Relaxed structures: HfTiInN

In HfTiInN, one Ti atom in 8 was replaced by Fe, Zr or Nb. All runs used one cell of 32 atoms, in which the atoms and the lattice relaxed.

HfTiInN (P-3m1), relaxed in HSE06:
{"group": "P-3m1", "cell": {"a": 3.159, "c": 14.369}, "sites": [["Hf", "2d", "1/3", "2/3", 0.0889], ["In", "2d", "1/3", "2/3", 0.7369], ["N", "1a", 0, 0, 0], ["N", "1b", 0, 0, 0.5], ["Ti", "2d", "1/3", "2/3", 0.4278]]}

Fe substituting for Ti in HfTiInN (P-3m1), 1 in 8, spin-polarized, relaxed in r2SCAN:
{"group": "P3m1", "cell": {"a": 6.334, "c": 14.326}, "sites": [["Fe", "1a", 0, 0, 0.4286], ["Hf", "1a", 0, 0, 0.089], ["Hf", "1b", "1/3", "2/3", 0.9109], ["Hf", "3d", 0.3331, 0.1665, 0.9112], ["Hf", "3d", 0.5002, 0.0004, 0.0895], ["In", "1a", 0, 0, 0.7366], ["In", "1b", "1/3", "2/3", 0.2627], ["In", "3d", 0.3287, 0.1644, 0.2639], ["In", "3d", 0.5015, 0.0029, 0.7373], ["N", "1c", "2/3", "1/3", 0.4975], ["N", "1c", "2/3", "1/3", 0.9996], ["N", "3d", 0.1671, 0.3341, 0.0005], ["N", "3d", 0.173, 0.346, 0.5009], ["Ti", "1b", "1/3", "2/3", 0.5771], ["Ti", "3d", 0.0011, 0.5006, 0.4258], ["Ti", "3d", 0.3282, 0.1641, 0.5702]]}

Fe substituting for Ti in HfTiInN (P-3m1), 1 in 8, spin-polarized, relaxed in PBEsol:
{"group": "P3m1", "cell": {"a": 6.288, "c": 14.206}, "sites": [["Fe", "1a", 0, 0, 0.4323], ["Hf", "1a", 0, 0, 0.0889], ["Hf", "1b", "1/3", "2/3", 0.911], ["Hf", "3d", 0.3332, 0.1666, 0.9111], ["Hf", "3d", 0.5002, 0.0004, 0.0897], ["In", "1a", 0, 0, 0.7362], ["In", "1b", "1/3", "2/3", 0.2629], ["In", "3d", 0.3277, 0.1639, 0.2648], ["In", "3d", 0.5012, 0.0025, 0.7368], ["N", "1c", "2/3", "1/3", 0.4976], ["N", "1c", "2/3", "1/3", 0.9997], ["N", "3d", 0.1671, 0.3342, 0.0004], ["N", "3d", 0.171, 0.342, 0.5001], ["Ti", "1b", "1/3", "2/3", 0.5759], ["Ti", "3d", 0.0015, 0.5007, 0.4257], ["Ti", "3d", 0.3291, 0.1645, 0.57]]}

Fe substituting for Ti in HfTiInN (P-3m1), 1 in 8, spin-polarized, relaxed in HSE06:
{"group": "P3m1", "cell": {"a": 6.325, "c": 14.335}, "sites": [["Fe", "1a", 0, 0, 0.4282], ["Hf", "1a", 0, 0, 0.089], ["Hf", "1b", "1/3", "2/3", 0.911], ["Hf", "3d", 0.3329, 0.1665, 0.9112], ["Hf", "3d", 0.5001, 0.0003, 0.089], ["In", "1a", 0, 0, 0.7358], ["In", "1b", "1/3", "2/3", 0.2635], ["In", "3d", 0.3296, 0.1648, 0.2638], ["In", "3d", 0.5016, 0.0033, 0.737], ["N", "1c", "2/3", "1/3", 0.4972], ["N", "1c", "2/3", "1/3", 0.9996], ["N", "3d", 0.1669, 0.3339, 0.0003], ["N", "3d", 0.175, 0.35, 0.502], ["Ti", "1b", "1/3", "2/3", 0.5775], ["Ti", "3d", 0.0007, 0.5003, 0.4268], ["Ti", "3d", 0.3283, 0.1641, 0.5694]]}

Zr substituting for Ti in HfTiInN (P-3m1), 1 in 8, relaxed in r2SCAN:
{"group": "P3m1", "cell": {"a": 6.353, "c": 14.453}, "sites": [["Hf", "1a", 0, 0, 0.0883], ["Hf", "1b", "1/3", "2/3", 0.9106], ["Hf", "3d", 0.0007, 0.5004, 0.087], ["Hf", "3d", 0.3332, 0.1666, 0.911], ["In", "1a", 0, 0, 0.7386], ["In", "1b", "1/3", "2/3", 0.2623], ["In", "3d", 0.3412, 0.1706, 0.2582], ["In", "3d", 0.5003, 0.0005, 0.7389], ["N", "1c", "2/3", "1/3", 0.5012], ["N", "1c", "2/3", "1/3", 0.9995], ["N", "3d", 0.1664, 0.3328, 0.9989], ["N", "3d", 0.1707, 0.3414, 0.5035], ["Ti", "1b", "1/3", "2/3", 0.5767], ["Ti", "3d", 0.3356, 0.1678, 0.5759], ["Ti", "3d", 0.5003, 0.0006, 0.4275], ["Zr", "1a", 0, 0, 0.4202]]}

Zr substituting for Ti in HfTiInN (P-3m1), 1 in 8, relaxed in PBEsol:
{"group": "P3m1", "cell": {"a": 6.315, "c": 14.333}, "sites": [["Hf", "1a", 0, 0, 0.0881], ["Hf", "1b", "1/3", "2/3", 0.9107], ["Hf", "3d", 0.0006, 0.5003, 0.0869], ["Hf", "3d", 0.3332, 0.1666, 0.911], ["In", "1a", 0, 0, 0.7382], ["In", "1b", "1/3", "2/3", 0.2626], ["In", "3d", 0.3411, 0.1705, 0.2585], ["In", "3d", 0.5003, 0.0006, 0.7387], ["N", "1c", "2/3", "1/3", 0.5011], ["N", "1c", "2/3", "1/3", 0.9993], ["N", "3d", 0.1664, 0.3328, 0.999], ["N", "3d", 0.1705, 0.3411, 0.5035], ["Ti", "1b", "1/3", "2/3", 0.5764], ["Ti", "3d", 0.3354, 0.1677, 0.5753], ["Ti", "3d", 0.5002, 0.0003, 0.4281], ["Zr", "1a", 0, 0, 0.4206]]}

Zr substituting for Ti in HfTiInN (P-3m1), 1 in 8, relaxed in HSE06:
{"group": "P3m1", "cell": {"a": 6.342, "c": 14.438}, "sites": [["Hf", "1a", 0, 0, 0.0882], ["Hf", "1b", "1/3", "2/3", 0.9106], ["Hf", "3d", 0.0006, 0.5003, 0.087], ["Hf", "3d", 0.3333, 0.1666, 0.911], ["In", "1a", 0, 0, 0.7378], ["In", "1b", "1/3", "2/3", 0.2631], ["In", "3d", 0.341, 0.1705, 0.259], ["In", "3d", 0.5003, 0.0006, 0.7382], ["N", "1c", "2/3", "1/3", 0.5011], ["N", "1c", "2/3", "1/3", 0.9994], ["N", "3d", 0.1664, 0.3328, 0.9989], ["N", "3d", 0.1709, 0.3417, 0.5035], ["Ti", "1b", "1/3", "2/3", 0.5756], ["Ti", "3d", 0.3355, 0.1677, 0.5746], ["Ti", "3d", 0.5003, 0.0005, 0.4289], ["Zr", "1a", 0, 0, 0.4211]]}

Nb substituting for Ti in HfTiInN (P-3m1), 1 in 8, relaxed in r2SCAN:
{"group": "P3m1", "cell": {"a": 6.351, "c": 14.363}, "sites": [["Hf", "1a", 0, 0, 0.0887], ["Hf", "1b", "1/3", "2/3", 0.9108], ["Hf", "3d", 0.0003, 0.5001, 0.0885], ["Hf", "3d", 0.3333, 0.1667, 0.911], ["In", "1a", 0, 0, 0.7376], ["In", "1b", "1/3", "2/3", 0.2621], ["In", "3d", 0.3355, 0.1677, 0.2616], ["In", "3d", 0.5007, 0.0015, 0.7378], ["N", "1c", "2/3", "1/3", 0.5002], ["N", "1c", "2/3", "1/3", 0.9997], ["N", "3d", 0.1667, 0.3334, 0.9996], ["N", "3d", 0.1724, 0.3448, 0.502], ["Nb", "1a", 0, 0, 0.426], ["Ti", "1b", "1/3", "2/3", 0.5755], ["Ti", "3d", 0.3322, 0.1661, 0.5725], ["Ti", "3d", 0.5003, 0.0007, 0.4269]]}

Nb substituting for Ti in HfTiInN (P-3m1), 1 in 8, relaxed in PBEsol:
{"group": "P3m1", "cell": {"a": 6.31, "c": 14.251}, "sites": [["Hf", "1a", 0, 0, 0.0886], ["Hf", "1b", "1/3", "2/3", 0.9108], ["Hf", "3d", 0.0002, 0.5001, 0.0885], ["Hf", "3d", 0.3333, 0.1667, 0.911], ["In", "1a", 0, 0, 0.7373], ["In", "1b", "1/3", "2/3", 0.2624], ["In", "3d", 0.3356, 0.1678, 0.2617], ["In", "3d", 0.5006, 0.0011, 0.7376], ["N", "1c", "2/3", "1/3", 0.5002], ["N", "1c", "2/3", "1/3", 0.9997], ["N", "3d", 0.1667, 0.3333, 0.9996], ["N", "3d", 0.1713, 0.3427, 0.5019], ["Nb", "1a", 0, 0, 0.426], ["Ti", "1b", "1/3", "2/3", 0.5749], ["Ti", "3d", 0.333, 0.1665, 0.5726], ["Ti", "3d", 0.5003, 0.0005, 0.4271]]}

Nb substituting for Ti in HfTiInN (P-3m1), 1 in 8, relaxed in HSE06:
{"group": "P3m1", "cell": {"a": 6.344, "c": 14.34}, "sites": [["Hf", "1a", 0, 0, 0.0888], ["Hf", "1b", "1/3", "2/3", 0.9109], ["Hf", "3d", 0.0002, 0.5001, 0.0886], ["Hf", "3d", 0.3333, 0.1666, 0.911], ["In", "1a", 0, 0, 0.7367], ["In", "1b", "1/3", "2/3", 0.2629], ["In", "3d", 0.335, 0.1675, 0.2626], ["In", "3d", 0.5011, 0.0021, 0.737], ["N", "1c", "2/3", "1/3", 0.4994], ["N", "1c", "2/3", "1/3", 0.9996], ["N", "3d", 0.1667, 0.3334, 0.9996], ["N", "3d", 0.1737, 0.3475, 0.502], ["Nb", "1a", 0, 0, 0.4282], ["Ti", "1b", "1/3", "2/3", 0.5751], ["Ti", "3d", 0.3315, 0.1658, 0.5706], ["Ti", "3d", 0.5001, 0.0001, 0.4281]]}
